Relaxed point defects in SbP2AsIn4 (I-4)

Each is one defect in a periodic cell, named by the atoms that it adds and removes. Nearby atoms may have rearranged, and its site needn't be the most stable one. Unless it was free, the lattice is the bulk crystal's, which may come from another functional.

In in place of one Sb atom (As6In25P12Sb5, charge +3, atomic moments summing to 0.5 μB), relaxed in r2SCAN+rVV10:
48
Lattice="3.0482 -9.1446 -6.0713 3.0482 9.1446 -6.0713 9.1446 -3.0482 6.0713" pbc="T T T"
As 6.091 2.99 -9.153
As 6.177 -3.03 -9.06
In 4.669 -4.669 -7.584
In 7.592 -1.319 -7.6
In 4.668 1.407 -7.607
P 6.058 -6.147 -6.076
Sb 3.039 -3.025 -6.054
P 6.102 0.018 -6.052
Sb 3.064 3.039 -6.051
Sb 9.149 3.037 -6.056
Sb 9.08 -3.059 -6.043
P 12.136 0.043 -6.017
P 6.171 6.043 -6.008
In 4.529 -7.71 -4.713
In 7.428 -4.689 -4.489
In 4.739 -1.469 -4.512
In 10.756 -1.486 -4.509
In 7.49 1.461 -4.489
In 4.706 4.613 -4.495
In 13.401 -4.832 -4.167
P 6.043 -9.127 -3.096
As 3.102 0.075 -3.058
As 9.154 -6.084 -3.045
P 6.094 -3.053 -3.041
P 12.18 -2.994 -2.999
As 9.147 0.001 -3.049
P 6.118 3.06 -3.039
In 10.497 -10.231 -1.663
In 1.934 -1.755 -1.665
In 7.646 -7.728 -1.635
In 4.542 -4.5 -1.626
In 10.589 -4.442 -1.552
In 7.696 -1.668 -1.597
In 10.623 1.583 -1.564
In 7.613 4.483 -1.55
In 4.547 1.709 -1.541
In 11.186 5.084 -0.951
P 9.157 -3.022 -0.023
Sb 6.137 0.004 -0.029
P 9.179 3.083 -0.031
In 7.784 -4.486 1.503
In 10.527 -1.596 1.549
In 10.564 -7.678 1.599
In 4.454 -1.514 1.573
In 7.734 1.587 1.587
P 9.222 0.038 3.036
P 9.162 -5.997 3.125
As 6.173 -3.032 3.087

In in place of one Sb atom (As6In25P12Sb5, charge -1, atomic moments summing to 0.6 μB), relaxed in r2SCAN+rVV10:
48
Lattice="3.0482 -9.1446 -6.0713 3.0482 9.1446 -6.0713 9.1446 -3.0482 6.0713" pbc="T T T"
As 6.053 -3.061 -9.129
In 7.556 -1.42 -7.684
In 4.631 1.38 -7.674
In 4.649 -4.727 -7.639
P 6.119 -6.101 -6.07
Sb 9.14 -3.054 -6.075
P 12.228 -0.058 -6.076
P 6.101 -0.022 -6.114
P 6.026 6.108 -6.103
In 15.225 -3.071 -6.044
In 4.689 -7.629 -4.573
In 13.556 -4.584 -4.56
In 4.715 -1.475 -4.551
In 7.486 -4.65 -4.503
In 10.805 -1.479 -4.499
In 7.469 1.442 -4.53
In 4.667 4.637 -4.517
As 3.07 -0.016 -3.086
As 9.129 -0.012 -3.053
P 6.08 3.04 -3.069
P 12.167 3.009 -3.077
As 9.095 6.08 -3.067
P 6.114 -9.145 -3.025
As 3.075 -6.117 -3.05
As 9.137 -6.116 -3.027
P 6.082 -3.057 -3.046
P 12.138 -3.079 -3.004
In 10.636 -10.604 -1.625
In 7.709 -7.799 -1.559
In 4.462 -4.427 -1.583
In 7.668 -1.665 -1.574
In 1.511 -1.601 -1.631
In 4.492 1.656 -1.593
In 10.577 1.656 -1.574
In 7.665 4.416 -1.575
In 10.57 -4.452 -1.535
Sb 6.077 -6.112 -0.035
Sb 12.177 -6.128 -0.003
P 9.1 -3.063 0.013
Sb 6.058 -0.024 -0.013
Sb 12.178 -0.018 -0.028
P 9.1 3.017 -0.006
In 4.379 -1.608 1.548
In 7.721 1.571 1.545
In 10.537 -7.732 1.578
In 7.708 -4.535 1.567
In 10.525 -1.6 1.556
P 9.137 0.004 3.011

In in place of one As atom (As5In25P12Sb6, charge +2), relaxed in r2SCAN+rVV10:
48
Lattice="3.0482 -9.1446 -6.0713 3.0482 9.1446 -6.0713 9.1446 -3.0482 6.0713" pbc="T T T"
As 6.089 -3.109 -9.129
P 9.151 -0.093 -9.012
In 6.1 3.081 -9.041
In 4.472 1.192 -7.763
In 4.648 -4.76 -7.643
In 7.489 -1.466 -7.618
Sb 9.131 -3.084 -6.082
P 6.053 0.011 -6.123
Sb 3.103 3.04 -6.145
P 6.123 -6.096 -6.028
Sb 3.102 -3.095 -6.017
Sb 15.183 -3.028 -6.022
P 12.157 -0.023 -6.037
In 4.933 -7.793 -4.614
In 13.556 -4.714 -4.493
In 7.521 -4.637 -4.456
In 10.759 -1.513 -4.497
In 4.725 -1.417 -4.477
In 7.452 1.47 -4.545
In 4.741 4.62 -4.531
P 12.039 -3.232 -3.056
P 6.252 -2.909 -3.054
As 9.186 0.064 -3.095
As 9.108 -6.179 -3.008
As 3.065 0.036 -3.017
P 6.108 3.052 -3.044
As 9.149 6.121 -2.966
In 4.631 -4.208 -1.654
In 10.626 -10.473 -1.572
In 7.794 -1.549 -1.558
In 4.552 1.669 -1.567
In 10.604 1.665 -1.564
In 7.688 4.425 -1.566
In 7.628 -7.754 -1.523
In 10.498 -4.551 -1.505
In 1.631 -1.598 -1.532
Sb 6.042 -6.041 -0.019
P 3.069 -3.014 0.014
P 9.157 -3.034 0.013
Sb 6.11 0.005 0.013
P 9.13 3.02 -0.012
In 10.283 -7.476 1.465
In 10.582 -1.588 1.548
In 7.697 -4.43 1.55
In 4.487 -1.605 1.575
In 7.758 1.584 1.576
P 9.169 -0.004 3.008
P 9.104 -5.984 3.105

In in place of one As atom (As5In25P12Sb6, charge +4), relaxed in r2SCAN+rVV10:
48
Lattice="3.0482 -9.1446 -6.0713 3.0482 9.1446 -6.0713 9.1446 -3.0482 6.0713" pbc="T T T"
As 6.089 -3.081 -9.097
P 9.099 -0.062 -9.069
In 5.099 4.056 -8.104
In 4.645 -4.776 -7.683
In 7.501 -1.45 -7.614
In 4.251 0.999 -7.327
P 6.124 -6.063 -6.066
Sb 15.135 -3.053 -6.064
Sb 3.165 -3.027 -6.109
Sb 9.135 -3.046 -6.068
P 12.129 -0.049 -6.125
P 6.113 -0.017 -6.037
Sb 9.167 2.945 -6.037
In 4.991 -7.869 -4.807
In 7.545 -4.661 -4.485
In 13.578 -4.716 -4.471
In 10.745 -1.444 -4.504
In 4.713 -1.438 -4.429
In 7.434 1.471 -4.445
In 4.76 4.651 -4.412
As 9.156 -6.154 -3.062
P 12.114 -3.107 -3.107
P 6.214 -2.986 -3.079
As 9.149 0.025 -3.049
As 3.088 0.072 -3.034
P 6.132 3.077 -2.993
P 12.212 3.06 -3.002
As 9.157 6.072 -3.007
In 7.671 -7.775 -1.653
In 10.612 -10.496 -1.619
In 10.567 -4.511 -1.59
In 1.602 -1.522 -1.593
In 4.553 1.701 -1.551
In 10.528 1.685 -1.582
In 7.758 -1.604 -1.537
In 7.7 4.462 -1.52
In 4.932 -4.126 -1.294
P 9.164 -3.087 -0.023
P 3.007 -3.034 -0.035
Sb 6.076 -0.025 -0.01
P 9.133 3.045 0.008
Sb 12.158 0.068 0.056
In 10.256 -7.38 1.159
In 7.721 -4.475 1.544
In 7.748 1.562 1.524
In 10.467 -1.669 1.609
In 4.477 -1.605 1.618
P 9.142 0 2.995

In in place of one As atom (As5In25P12Sb6, charge -2), relaxed in r2SCAN+rVV10:
48
Lattice="3.0482 -9.1446 -6.0713 3.0482 9.1446 -6.0713 9.1446 -3.0482 6.0713" pbc="T T T"
As 6.068 -3.064 -9.112
P 9.122 -0.045 -9.138
In 4.613 -4.701 -7.602
In 7.535 -1.403 -7.645
In 4.671 1.302 -7.644
P 6.172 -6.118 -6.161
Sb 3.067 -9.13 -6.069
Sb 9.144 -3.053 -6.073
Sb 3.051 3 -6.07
P 6.082 -0.086 -6.011
In 7.525 1.442 -4.56
In 4.778 -7.518 -4.528
In 7.469 -4.647 -4.515
In 13.572 -4.61 -4.507
In 4.715 -1.543 -4.46
In 10.823 -1.442 -4.526
In 4.694 4.642 -4.528
In 3.044 -6.094 -3.056
P 6.148 3.052 -3.094
As 9.111 -6.12 -3.043
P 12.133 -3.072 -3.036
P 6.169 -3.044 -2.98
As 3.065 -0.023 -3.028
As 9.189 0.032 -3.043
As 9.155 6.106 -3.01
In 7.584 -7.754 -1.609
In 10.577 -4.455 -1.58
In 4.473 -4.375 -1.557
In 7.75 -1.625 -1.568
In 4.575 1.66 -1.637
In 10.65 1.673 -1.553
In 7.689 4.434 -1.567
In 10.584 -10.524 -1.523
In 1.577 -1.664 -1.543
P 9.062 -9.105 -0.075
Sb 12.135 -6.101 0.015
Sb 6.104 -6.042 -0.004
P 9.159 -3.043 0.019
Sb 6.105 -0.009 -0.005
P 9.147 3.039 0.003
P 3.059 -2.992 0.06
In 10.423 -7.711 1.585
In 7.743 -4.486 1.584
In 4.456 -1.587 1.616
In 10.539 -1.579 1.605
In 7.747 1.588 1.574
P 9.117 -6.038 3.035
P 9.12 -0.002 3.06

In in place of one As atom (As5In25P12Sb6, charge +1, atomic moments summing to 0.5 μB), relaxed in r2SCAN+rVV10:
48
Lattice="3.0482 -9.1446 -6.0713 3.0482 9.1446 -6.0713 9.1446 -3.0482 6.0713" pbc="T T T"
Sb 6.082 0.032 -12.079
As 6.084 -3.106 -9.126
P 9.18 -0.11 -9.035
In 4.472 1.253 -7.781
In 4.653 -4.761 -7.627
In 7.504 -1.453 -7.633
P 6.052 0.024 -6.153
P 6.143 -6.119 -6.053
Sb 9.125 -3.086 -6.088
Sb 3.08 -3.128 -5.997
P 12.166 -0.017 -6.025
In 7.461 1.471 -4.564
In 4.891 -7.698 -4.506
In 13.57 -4.697 -4.515
In 7.509 -4.646 -4.47
In 10.765 -1.52 -4.507
In 4.719 -1.418 -4.512
In 4.728 4.62 -4.54
P 12.054 -3.225 -3.056
P 6.244 -2.909 -3.068
As 9.189 0.062 -3.102
P 6.114 3.048 -3.061
As 9.104 -6.173 -3.004
In 3.104 -6.063 -3.021
As 3.07 0.025 -3.027
P 12.129 3.175 -2.967
As 9.156 6.118 -2.973
In 4.604 -4.196 -1.661
In 7.794 -1.558 -1.567
In 4.559 1.666 -1.574
In 10.601 1.668 -1.556
In 7.686 4.426 -1.574
In 10.628 -10.495 -1.542
In 7.63 -7.773 -1.519
In 10.521 -4.558 -1.5
In 1.61 -1.591 -1.529
Sb 12.218 -0.022 -0.053
Sb 6.038 -6.034 -0.048
P 3.062 -3.007 0.013
P 9.16 -3.041 0.006
Sb 6.114 -0.005 0.004
P 9.119 3.022 -0.006
In 7.691 -4.44 1.543
In 10.302 -7.533 1.573
In 4.486 -1.611 1.579
In 10.56 -1.59 1.568
In 7.747 1.58 1.584
P 9.157 -0.005 3.028

In in place of one As atom (As5In25P12Sb6, charge +3, atomic moments summing to 0.5 μB), relaxed in r2SCAN+rVV10:
48
Lattice="3.0482 -9.1446 -6.0713 3.0482 9.1446 -6.0713 9.1446 -3.0482 6.0713" pbc="T T T"
As 6.081 -3.094 -9.099
P 9.099 -0.05 -8.994
In 6.02 3.112 -8.973
In 4.632 -4.76 -7.647
In 7.489 -1.47 -7.588
In 4.395 1.111 -7.551
Sb 3.096 3.108 -6.126
P 6.098 -6.075 -6.018
Sb 3.106 -3.071 -6.028
Sb 9.127 -3.068 -6.039
Sb 15.141 -3.02 -6.026
P 6.078 -0.011 -6.05
P 12.15 -0.006 -6.037
Sb 9.097 3.062 -6.043
P 6.044 6.18 -6.038
In 4.91 -7.793 -4.653
In 13.56 -4.712 -4.475
In 10.752 -1.47 -4.476
In 7.434 1.48 -4.477
In 4.736 4.646 -4.477
In 7.501 -4.635 -4.445
In 4.683 -1.413 -4.427
P 12.063 -3.184 -3.056
As 9.154 0.051 -3.055
As 9.111 -6.162 -3.015
P 6.188 -2.948 -3.032
As 3.044 0.076 -3.013
P 6.099 3.076 -3.008
P 12.123 3.176 -2.977
As 9.103 6.146 -2.964
In 10.605 -10.459 -1.582
In 1.589 -1.562 -1.561
In 10.574 1.687 -1.575
In 7.635 -7.741 -1.543
In 10.494 -4.525 -1.514
In 7.744 -1.559 -1.535
In 4.532 1.696 -1.548
In 7.679 4.446 -1.529
In 4.68 -4.156 -1.448
P 9.144 -3.023 0.01
Sb 6.076 0.02 0.025
P 9.129 3.035 0.002
In 10.249 -7.402 1.404
In 10.561 -1.569 1.537
In 7.674 -4.378 1.568
In 4.435 -1.56 1.6
In 7.75 1.592 1.569
P 9.154 0.01 3.004

In in place of one As atom (As5In25P12Sb6, charge -1, atomic moments summing to 0.5 μB), relaxed in r2SCAN+rVV10:
48
Lattice="3.0482 -9.1446 -6.0713 3.0482 9.1446 -6.0713 9.1446 -3.0482 6.0713" pbc="T T T"
As 6.073 -3.075 -9.114
P 9.158 -0.062 -9.11
In 7.524 -1.4 -7.656
In 4.548 1.334 -7.708
In 4.644 -4.738 -7.617
P 6.19 -6.134 -6.147
Sb 9.123 -3.057 -6.087
P 6.06 -0.012 -6.097
P 12.131 0.008 -6.081
Sb 3.069 -9.121 -6.042
Sb 3.042 -3.114 -6.016
In 7.51 1.456 -4.577
In 4.827 -7.551 -4.517
In 7.479 -4.654 -4.506
In 13.578 -4.636 -4.511
In 4.732 -1.481 -4.501
In 10.792 -1.49 -4.511
In 4.707 4.637 -4.529
As 9.186 0.04 -3.068
P 6.146 3.049 -3.094
In 3.112 -6.083 -3.044
As 9.11 -6.145 -3.03
P 12.099 -3.143 -3.034
P 6.202 -2.987 -3.025
As 3.073 -0.019 -3.032
P 12.141 3.121 -2.998
As 9.166 6.104 -2.995
In 7.605 -7.764 -1.571
In 4.488 -4.249 -1.603
In 7.777 -1.615 -1.567
In 4.589 1.649 -1.63
In 7.681 4.438 -1.571
In 10.603 -10.523 -1.518
In 10.566 -4.525 -1.534
In 1.579 -1.633 -1.536
In 10.614 1.669 -1.54
Sb 6.059 -6.023 -0.056
P 9.165 -3.064 0.016
Sb 6.118 -0.02 -0.005
Sb 12.175 -0.034 0.014
P 9.126 3.044 0.005
P 3.05 -2.974 0.063
In 10.368 -7.651 1.611
In 7.714 -4.49 1.561
In 4.478 -1.593 1.618
In 10.533 -1.602 1.609
In 7.748 1.58 1.576
P 9.129 -0.01 3.054

In in place of one P atom (As6In25P11Sb6, charge +2), relaxed in r2SCAN+rVV10:
48
Lattice="3.0482 -9.1446 -6.0713 3.0482 9.1446 -6.0713 9.1446 -3.0482 6.0713" pbc="T T T"
As 6.008 -3.185 -9.385
In 7.526 -1.476 -8.16
In 4.536 1.41 -8.219
In 4.675 -4.652 -7.648
Sb 8.964 -2.886 -6.185
In 5.818 -0.161 -6.192
P 6.122 -5.99 -6.051
Sb 15.163 -3.022 -6.063
Sb 3.307 -2.758 -6.09
Sb 3.147 2.772 -6.15
P 6.068 6.047 -6.085
Sb 8.968 2.784 -5.958
In 10.754 -1.327 -4.719
In 4.741 -7.534 -4.625
In 13.47 -4.685 -4.642
In 4.721 4.486 -4.625
In 7.519 -4.563 -4.473
In 7.376 1.251 -4.155
In 4.685 -1.485 -3.899
P 11.986 -3.088 -3.304
P 6.151 -9.108 -3.191
As 3.1 -6.013 -3.216
As 9.161 -6.054 -3.028
P 12.187 2.991 -3.023
P 6.042 3.064 -2.969
As 9.113 6.092 -3.027
As 9.203 -0.156 -2.925
P 6.152 -3.19 -2.796
As 2.941 0.058 -2.783
In 10.616 -10.506 -1.634
In 7.647 -7.711 -1.615
In 10.593 -4.372 -1.563
In 10.654 1.552 -1.556
In 7.63 4.484 -1.559
In 4.468 -4.592 -1.451
In 1.475 -1.708 -1.473
In 7.749 -1.751 -1.404
In 4.512 1.717 -1.45
P 9.218 -9.022 -0.101
P 9.08 2.968 -0.095
Sb 6.126 -0.004 0.01
P 9.119 -3.193 0.145
In 10.623 -7.511 1.45
In 4.465 -1.646 1.494
In 7.619 -4.652 1.627
In 10.526 -1.657 1.618
In 7.75 1.587 1.597
P 9.191 0.035 3.032

In in place of one P atom (As6In25P11Sb6, charge -2), loosely relaxed in r2SCAN+rVV10:
48
Lattice="3.0482 -9.1446 -6.0713 3.0482 9.1446 -6.0713 9.1446 -3.0482 6.0713" pbc="T T T"
As 6.085 -3.063 -9.153
P 9.139 -0.029 -9.122
As 6.012 3.036 -9.073
In 7.598 -1.509 -7.686
In 4.654 -4.698 -7.649
In 4.594 1.353 -7.591
P 6.096 -0.144 -6.192
Sb 9.208 -3.096 -6.075
P 12.175 -0.016 -6.1
Sb 9.104 2.991 -6.111
P 5.974 -6.115 -5.98
In 7.444 1.283 -4.58
In 4.729 4.738 -4.614
In 7.473 -4.637 -4.536
In 4.676 -1.458 -4.524
In 10.821 -1.502 -4.51
In 4.617 -7.581 -4.438
In 13.588 -4.633 -4.44
As 9.149 -6.115 -3.083
P 6.07 -3.061 -3.06
As 9.159 -0.083 -3.102
As 2.979 -0.017 -3.076
In 6.078 3.02 -3.07
P 12.102 3.024 -3.085
P 12.174 -3.066 -3.015
In 1.502 -1.646 -1.674
In 10.634 -10.503 -1.591
In 7.679 -7.747 -1.604
In 10.56 -4.453 -1.577
In 4.479 -4.446 -1.577
In 7.648 -1.641 -1.594
In 10.528 1.605 -1.616
In 4.355 1.663 -1.516
In 7.81 4.377 -1.532
P 3.025 -2.944 -0.129
Sb 12.157 -6.114 -0.013
P 9.104 -3.048 -0.026
Sb 6.045 -0.011 -0.004
Sb 12.171 0.04 -0.047
Sb 12.16 6.082 -0.005
P 9.239 3.027 0.07
In 7.683 -4.508 1.52
In 10.534 -1.572 1.513
In 7.762 1.568 1.521
In 10.487 -7.698 1.557
In 4.447 -1.632 1.563
P 9.166 0.013 3.016
As 6.132 -3.026 3.065

In in place of one P atom (As6In25P11Sb6, charge +1, atomic moments summing to 0.5 μB), relaxed in r2SCAN+rVV10:
48
Lattice="3.0482 -9.1446 -6.0713 3.0482 9.1446 -6.0713 9.1446 -3.0482 6.0713" pbc="T T T"
As 6.006 -3.17 -9.313
In 7.457 -1.38 -8.095
In 4.622 1.315 -8.109
In 4.623 -4.681 -7.641
Sb 8.92 -2.882 -6.158
P 6.11 -6.045 -6.105
Sb 15.174 -3.05 -6.064
Sb 3.086 -2.974 -6.072
Sb 3.198 2.806 -6.127
P 6.073 6.048 -6.073
In 6.05 -0.001 -6.004
Sb 9.101 2.935 -5.997
In 4.724 -7.533 -4.622
In 13.483 -4.695 -4.605
In 10.714 -1.395 -4.649
In 4.734 4.522 -4.564
In 7.461 -4.603 -4.499
In 4.615 -1.55 -4.188
In 7.552 1.46 -4.185
P 6.142 -9.113 -3.191
As 3.073 -6.044 -3.188
P 12.021 -3.105 -3.234
As 9.132 -6.07 -3.055
P 12.18 2.993 -3.007
As 9.128 6.092 -3.03
P 6.088 -3.16 -2.891
As 9.223 -0.097 -2.906
As 2.962 -0.001 -2.884
P 6.08 3.103 -2.929
In 10.617 -10.525 -1.619
In 7.648 -7.736 -1.616
In 10.579 -4.422 -1.564
In 4.467 -4.557 -1.489
In 1.515 -1.702 -1.496
In 7.7 -1.737 -1.495
In 10.676 1.571 -1.503
In 4.506 1.661 -1.524
In 7.638 4.534 -1.513
P 9.141 -9.119 -0.084
P 9.079 2.982 -0.064
Sb 6.111 -0.019 -0.013
P 9.135 -3.118 0.075
In 10.499 -7.632 1.482
In 4.467 -1.643 1.502
In 7.714 -4.574 1.61
In 10.548 -1.635 1.59
In 7.726 1.576 1.582
P 9.168 0.011 3.01

In in place of one P atom (As6In25P11Sb6, charge -1, atomic moments summing to 0.6 μB), loosely relaxed in r2SCAN+rVV10:
48
Lattice="3.0482 -9.1446 -6.0713 3.0482 9.1446 -6.0713 9.1446 -3.0482 6.0713" pbc="T T T"
As 6.133 -3.105 -9.132
P 9.139 -0.028 -9.111
As 6.017 3.038 -9.073
In 7.611 -1.495 -7.668
In 4.65 -4.711 -7.64
In 4.588 1.348 -7.623
P 6.071 -0.129 -6.188
Sb 9.199 -3.09 -6.055
P 12.176 -0.019 -6.084
P 5.971 -6.124 -5.975
In 7.478 1.356 -4.702
In 4.666 4.684 -4.718
In 7.469 -4.652 -4.532
In 4.67 -1.462 -4.515
In 10.798 -1.474 -4.497
In 4.621 -7.584 -4.429
In 13.614 -4.65 -4.435
As 9.152 -6.116 -3.083
P 6.075 -3.059 -3.072
As 2.971 -0.038 -3.059
As 9.094 -0.025 -3.093
P 12.119 3.024 -3.081
P 12.167 -3.074 -3.031
In 6.079 3.021 -3.027
In 10.64 -10.503 -1.57
In 7.707 -7.769 -1.616
In 10.562 -4.455 -1.578
In 4.489 -4.444 -1.6
In 1.504 -1.666 -1.643
In 7.63 -1.646 -1.589
In 10.513 1.645 -1.629
In 4.328 1.645 -1.508
In 7.83 4.416 -1.521
Sb 6.114 -6.113 -0.077
P 3.048 -2.974 -0.101
Sb 12.11 -0.011 -0.079
Sb 12.164 -6.109 -0.018
P 9.107 -3.044 -0.034
Sb 6.042 -0.01 -0.003
Sb 12.17 6.076 0.007
P 9.236 3.032 0.08
In 7.71 -4.491 1.537
In 10.508 -1.595 1.545
In 7.758 1.566 1.524
In 10.5 -7.698 1.554
In 4.449 -1.624 1.581
P 9.16 0.013 3.025
As 6.149 -3.013 3.066

Sb in place of one In atom (As6In23P12Sb7, charge -2), loosely relaxed in r2SCAN+rVV10:
48
Lattice="3.0482 -9.1446 -6.0713 3.0482 9.1446 -6.0713 9.1446 -3.0482 6.0713" pbc="T T T"
As 6.032 -3.031 -9.153
As 5.996 3.155 -9.096
P 9.285 -0.177 -8.979
In 4.551 -4.78 -7.791
In 4.628 1.407 -7.672
In 7.584 -1.519 -7.598
P 6.27 -5.942 -6.395
Sb 3.082 -3.134 -6.072
P 6.118 0.002 -6.129
P 12.241 -0.05 -6.003
P 6.017 6.145 -6.041
Sb 3.25 -8.878 -5.895
Sb 9.009 -3.211 -5.885
In 13.675 -4.516 -4.637
In 4.738 -1.48 -4.579
In 7.538 1.485 -4.587
In 10.763 -1.516 -4.537
In 4.661 4.643 -4.495
Sb 5.256 -7.099 -4.177
In 7.276 -4.893 -4.201
P 12.205 -3.058 -3.06
As 3.004 -0.105 -3.129
As 9.141 0.005 -3.071
P 6.112 3.023 -3.118
As 9.268 -6.168 -2.978
P 6.05 -2.973 -2.986
As 9.113 6.045 -3.021
In 4.476 1.587 -1.754
In 4.396 -4.351 -1.562
In 7.673 -1.61 -1.553
In 10.578 1.676 -1.598
In 10.621 -10.643 -1.518
In 7.793 -7.842 -1.539
In 10.682 -4.47 -1.547
In 1.458 -1.561 -1.486
In 7.587 4.444 -1.536
Sb 6.106 -6.08 -0.131
P 9.134 -3.075 -0.047
Sb 6.049 0.043 -0.025
Sb 12.16 -0.004 -0.018
P 9.166 3.094 -0.031
In 7.693 -4.508 1.533
In 10.517 -1.629 1.539
In 7.781 1.603 1.506
In 10.457 -7.625 1.609
In 4.468 -1.633 1.563
P 9.044 -0.087 2.943
P 9.084 -6.026 3.042

Sb in place of one In atom (As6In23P12Sb7, charge -4), loosely relaxed in r2SCAN+rVV10:
48
Lattice="3.0482 -9.1446 -6.0713 3.0482 9.1446 -6.0713 9.1446 -3.0482 6.0713" pbc="T T T"
As 5.943 -2.977 -9.203
P 9.037 -0.171 -8.953
In 4.416 -4.725 -7.85
In 4.715 1.521 -7.785
In 7.485 -1.58 -7.524
P 6.486 -5.479 -6.763
P 6.041 0 -6.093
P 6.046 6.086 -6.083
P 12.198 -0.035 -5.98
Sb 8.991 -3.265 -5.857
Sb 3.035 -3.184 -5.944
Sb 3.264 -8.798 -5.808
Sb 5.945 -7.162 -4.734
In 13.619 -4.456 -4.671
In 7.576 1.441 -4.634
In 4.723 -1.507 -4.514
In 10.753 -1.547 -4.519
In 4.626 4.669 -4.488
In 7.368 -4.861 -4.093
As 3.32 -6.312 -3.359
P 6.171 3.025 -3.207
As 2.97 -0.097 -3.073
P 12.206 -3.044 -3.011
As 9.134 -0.018 -3.038
P 12.147 3.102 -2.979
As 9.112 6.056 -3.013
P 6.067 -2.985 -2.903
As 9.301 -6.153 -2.809
In 4.44 1.7 -1.816
In 4.348 -4.499 -1.675
In 7.703 -7.933 -1.596
In 10.572 1.659 -1.554
In 7.576 4.426 -1.558
In 10.592 -10.633 -1.461
In 10.75 -4.461 -1.438
In 7.625 -1.559 -1.44
In 1.436 -1.542 -1.398
Sb 6.136 -6.089 -0.156
P 9.129 -3.07 -0.004
Sb 12.163 -0.045 0.005
Sb 5.892 0.099 0.008
P 9.114 3.078 -0.015
In 7.651 1.65 1.521
In 7.709 -4.538 1.563
In 10.479 -1.606 1.592
In 4.352 -1.607 1.661
In 10.507 -7.821 1.826
P 8.919 -0.068 2.924

Sb in place of one In atom (As6In23P12Sb7, charge -6), loosely relaxed in r2SCAN+rVV10:
48
Lattice="3.0482 -9.1446 -6.0713 3.0482 9.1446 -6.0713 9.1446 -3.0482 6.0713" pbc="T T T"
As 6.122 -2.819 -9.353
As 5.769 3.357 -8.972
P 9.504 -0.384 -8.78
In 4.628 -4.559 -8.047
In 4.518 1.415 -7.692
In 7.666 -1.648 -7.521
P 6.092 -6.034 -6.561
P 6.09 -0.042 -6.203
P 12.377 -0.227 -5.951
Sb 4.579 -7.926 -5.831
Sb 8.944 -3.443 -5.798
In 14.015 -4.135 -5.193
In 7.533 1.439 -4.685
In 10.767 -1.645 -4.559
In 4.607 -1.427 -4.592
In 4.693 4.675 -4.556
In 6.926 -5.262 -4.161
P 6.146 3.017 -3.214
Sb 4.998 -7.37 -3.146
P 12.255 -3.164 -3.141
P 5.967 -3.051 -3.083
As 9.091 -0.088 -3.14
P 12.031 3.101 -3.128
As 9.2 -6.175 -3.031
As 2.838 -0.197 -3.027
In 4.481 1.561 -1.898
In 10.53 1.632 -1.686
In 10.599 -4.376 -1.59
In 7.578 -1.668 -1.598
In 7.62 4.469 -1.621
In 8.033 -7.969 -1.465
In 4.309 -4.25 -1.5
In 0.928 -1.452 -1.17
In 11.083 -10.982 -1.144
Sb 6.098 -6.154 -0.274
Sb 12.181 -6.176 -0.12
Sb 6.032 0.088 -0.057
P 9.231 3.151 -0.123
P 9.005 -3.084 -0.008
P 2.923 -2.869 0.024
Sb 12.067 -0.019 0.03
In 10.362 -7.561 1.52
In 7.51 -4.569 1.528
In 4.534 -1.7 1.55
In 7.867 1.672 1.453
In 10.409 -1.629 1.627
P 8.992 -0.015 3.018
As 6.154 -3.019 3.113

Sb in place of one In atom (As6In23P12Sb7, charge -1, atomic moments summing to 0.5 μB), relaxed in r2SCAN+rVV10:
48
Lattice="3.0482 -9.1446 -6.0713 3.0482 9.1446 -6.0713 9.1446 -3.0482 6.0713" pbc="T T T"
As 6.063 -3.046 -9.153
As 5.907 3.13 -9.075
P 9.24 -0.192 -9.037
In 4.583 -4.731 -7.759
In 7.544 -1.484 -7.617
In 4.575 1.373 -7.629
P 6.17 -6.046 -6.291
P 6.098 -0.009 -6.105
P 6.073 6.115 -6.064
Sb 9.122 -3.106 -6.007
P 12.212 -0.02 -6.027
Sb 3.264 -8.908 -5.859
In 13.663 -4.534 -4.591
In 4.697 -1.487 -4.563
In 7.522 1.46 -4.56
In 7.42 -4.732 -4.464
In 10.793 -1.47 -4.496
In 4.701 4.642 -4.509
Sb 5.163 -7.131 -4.094
P 6.054 -3.057 -3.057
P 12.176 -3.078 -3.051
As 3.023 -0.056 -3.098
P 6.133 3.042 -3.093
As 9.154 -6.166 -3.048
As 9.138 0.002 -3.045
As 9.185 6.075 -3
In 4.519 1.615 -1.708
In 7.72 -7.845 -1.566
In 10.595 -4.486 -1.594
In 4.418 -4.424 -1.591
In 7.657 -1.668 -1.594
In 10.592 1.674 -1.579
In 7.673 4.439 -1.566
In 10.663 -10.588 -1.478
In 1.523 -1.562 -1.473
Sb 6.096 -6.1 -0.091
Sb 12.181 -6.15 -0.031
P 9.125 -3.076 -0.047
Sb 6.073 0.003 -0.038
Sb 12.16 0 0.013
P 9.174 3.084 -0.004
In 7.715 -4.511 1.54
In 10.501 -1.618 1.546
In 7.764 1.591 1.516
In 10.433 -7.602 1.59
In 4.499 -1.662 1.563
P 9.076 -0.048 2.983
P 9.102 -6.014 3.072
